Relaxed structures from a DFT study of BCl adsorbed on Cu(111)

They can include metastable forms and reference structures, such as a clean host or a free molecule. Learned potentials proposed many of the starting structures, and made any amorphous part.

A slab (BClCu64), relaxed in rev-vdW-DF2 with the first 32 atoms held:
66
Lattice="10.2041 0 0 -5.102 8.837 0 0 0 22.5" pbc="T T F"
Cu 1.276 0.736 6
Cu 3.826 0.736 6
Cu 6.378 0.736 6
Cu 8.929 0.736 6
Cu 0 2.946 6
Cu 2.551 2.946 6
Cu 5.102 2.946 6
Cu 7.653 2.946 6
Cu -1.276 5.155 6
Cu 1.275 5.155 6
Cu 3.826 5.155 6
Cu 6.378 5.155 6
Cu -2.551 7.364 6
Cu 0 7.364 6
Cu 2.551 7.364 6
Cu 5.102 7.364 6
Cu 0 0 8.083
Cu 2.551 0 8.083
Cu 5.102 0 8.083
Cu 7.653 0 8.083
Cu -1.276 2.209 8.083
Cu 1.275 2.209 8.083
Cu 3.826 2.209 8.083
Cu 6.378 2.209 8.083
Cu -2.551 4.418 8.083
Cu 0 4.418 8.083
Cu 2.551 4.418 8.083
Cu 5.102 4.418 8.083
Cu -3.827 6.628 8.083
Cu -1.276 6.628 8.083
Cu 1.276 6.628 8.083
Cu 3.826 6.628 8.083
Cu 2.519 1.492 10.144
Cu 2.521 5.909 10.139
Cu 5.069 5.91 10.135
Cu 3.797 8.118 10.139
Cu -0.031 1.492 10.155
Cu 5.067 1.491 10.15
Cu 7.622 1.488 10.154
Cu -1.307 3.7 10.157
Cu 1.244 3.7 10.155
Cu 3.789 3.712 10.161
Cu 6.343 3.703 10.156
Cu -2.586 5.911 10.156
Cu -0.029 5.91 10.154
Cu -3.872 8.118 10.161
Cu -1.309 8.121 10.15
Cu 1.256 8.112 10.159
Cu 1.24 0.766 12.216
Cu 3.784 0.761 12.217
Cu 6.332 0.762 12.211
Cu 8.889 0.766 12.218
Cu -0.042 2.97 12.221
Cu 2.508 2.962 12.216
Cu 5.06 2.965 12.213
Cu 7.613 2.969 12.215
Cu -1.315 5.178 12.215
Cu 1.23 5.174 12.218
Cu 6.338 5.178 12.225
Cu -2.589 7.391 12.213
Cu -0.044 7.391 12.211
Cu 3.782 5.165 12.256
Cu 2.502 7.392 12.267
Cu 5.071 7.397 12.256
B 3.804 6.641 13.651
Cl 3.786 6.652 15.375

A slab (BClCu64), relaxed in rev-vdW-DF2 with the first 32 atoms held:
66
Lattice="10.2041 0 0 -5.102 8.837 0 0 0 22.5" pbc="T T F"
Cu 1.276 0.736 6
Cu 3.826 0.736 6
Cu 6.378 0.736 6
Cu 8.929 0.736 6
Cu 0 2.946 6
Cu 2.551 2.946 6
Cu 5.102 2.946 6
Cu 7.653 2.946 6
Cu -1.276 5.155 6
Cu 1.275 5.155 6
Cu 3.826 5.155 6
Cu 6.378 5.155 6
Cu -2.551 7.364 6
Cu 0 7.364 6
Cu 2.551 7.364 6
Cu 5.102 7.364 6
Cu 0 0 8.083
Cu 2.551 0 8.083
Cu 5.102 0 8.083
Cu 7.653 0 8.083
Cu -1.276 2.209 8.083
Cu 1.275 2.209 8.083
Cu 3.826 2.209 8.083
Cu 6.378 2.209 8.083
Cu -2.551 4.418 8.083
Cu 0 4.418 8.083
Cu 2.551 4.418 8.083
Cu 5.102 4.418 8.083
Cu -3.827 6.628 8.083
Cu -1.276 6.628 8.083
Cu 1.276 6.628 8.083
Cu 3.826 6.628 8.083
Cu 2.52 1.491 10.15
Cu 5.071 5.909 10.106
Cu -0.03 1.491 10.155
Cu 5.067 1.495 10.152
Cu 7.618 1.491 10.152
Cu -1.308 3.701 10.153
Cu 1.245 3.699 10.155
Cu 3.794 3.707 10.16
Cu 6.34 3.709 10.158
Cu -2.593 5.911 10.158
Cu -0.033 5.913 10.152
Cu 2.53 5.906 10.157
Cu -3.864 8.116 10.16
Cu -1.312 8.12 10.152
Cu 1.248 8.116 10.154
Cu 3.803 8.111 10.157
Cu 1.236 0.768 12.216
Cu 3.784 0.761 12.217
Cu 6.335 0.76 12.213
Cu 8.887 0.764 12.211
Cu -0.041 2.969 12.223
Cu 2.504 2.964 12.216
Cu 5.059 2.96 12.223
Cu 7.615 2.968 12.212
Cu -1.314 5.177 12.212
Cu 1.231 5.177 12.211
Cu -2.585 7.395 12.223
Cu -0.042 7.389 12.213
Cu 2.505 7.39 12.231
Cu 3.771 5.166 12.258
Cu 6.341 5.176 12.257
Cu 5.064 7.407 12.259
B 5.044 5.925 13.646
Cl 5.058 5.916 15.369
